Relaxed crystal structures

LaBN2 (Cmc21), relaxed in r2SCAN:
{"group": "Cmc2_1", "cell": {"a": 3.677, "b": 12.891, "c": 4.538}, "sites": [["La", "4a", 0, 0.649, 0.56], ["B", "4a", 0, 0.058, 0.0632], ["N", "4a", 0, 0.1665, -0.0228], ["N", "4a", 0, 0.0346, 0.3778]]}

AcBN2 (Cmc21), relaxed in r2SCAN:
{"group": "Cmc2_1", "cell": {"a": 3.807, "b": 13.239, "c": 4.6}, "sites": [["Ac", "4a", 0, 0.6465, 0.56], ["B", "4a", 0, 0.0573, 0.0635], ["N", "4a", 0, 0.1641, -0.0109], ["N", "4a", 0, 0.0313, 0.3731]]}

LaB3N4 (P-6m2), relaxed in r2SCAN:
{"group": "P-6m2", "cell": {"a": 5.218, "c": 3.812}, "sites": [["La", "1b", 0, 0, 0.5], ["B", "3j", 0.4941, 0.5059, 0], ["N", "3j", 0.1754, 0.8246, 0], ["N", "1e", "2/3", "1/3", 0]]}

LaB2N3 (Fdd2), relaxed in r2SCAN:
{"group": "Fdd2", "cell": {"a": 7.54, "b": 15.524, "c": 5.227}, "sites": [["La", "8a", 0, 0, 0.5], ["N", "8a", 0, 0, 0.0117], ["B", "16b", 0.0806, 0.0829, -0.004], ["N", "16b", 0.253, 0.0938, 0.116]]}

LaBN2 (P-6), relaxed in r2SCAN:
{"group": "P-6", "cell": {"a": 7.755, "c": 3.541}, "sites": [["La", "3k", 0.3636, 0.942, 0.5], ["B", "3j", 0.0313, 0.8268, 0], ["N", "3j", 0.0847, 0.6717, 0], ["N", "3j", 0.2041, 0.0342, 0]]}

LaB2N3 (Cmc21), relaxed in r2SCAN:
{"group": "Cmc2_1", "cell": {"a": 8.016, "b": 4.705, "c": 7.21}, "sites": [["La", "4a", 0, 0.0604, 0], ["B", "8b", 0.1669, 0.4967, 0.2523], ["N", "4a", 0, 0.3947, 0.7084], ["N", "8b", 0.1939, 0.1914, 0.2751]]}
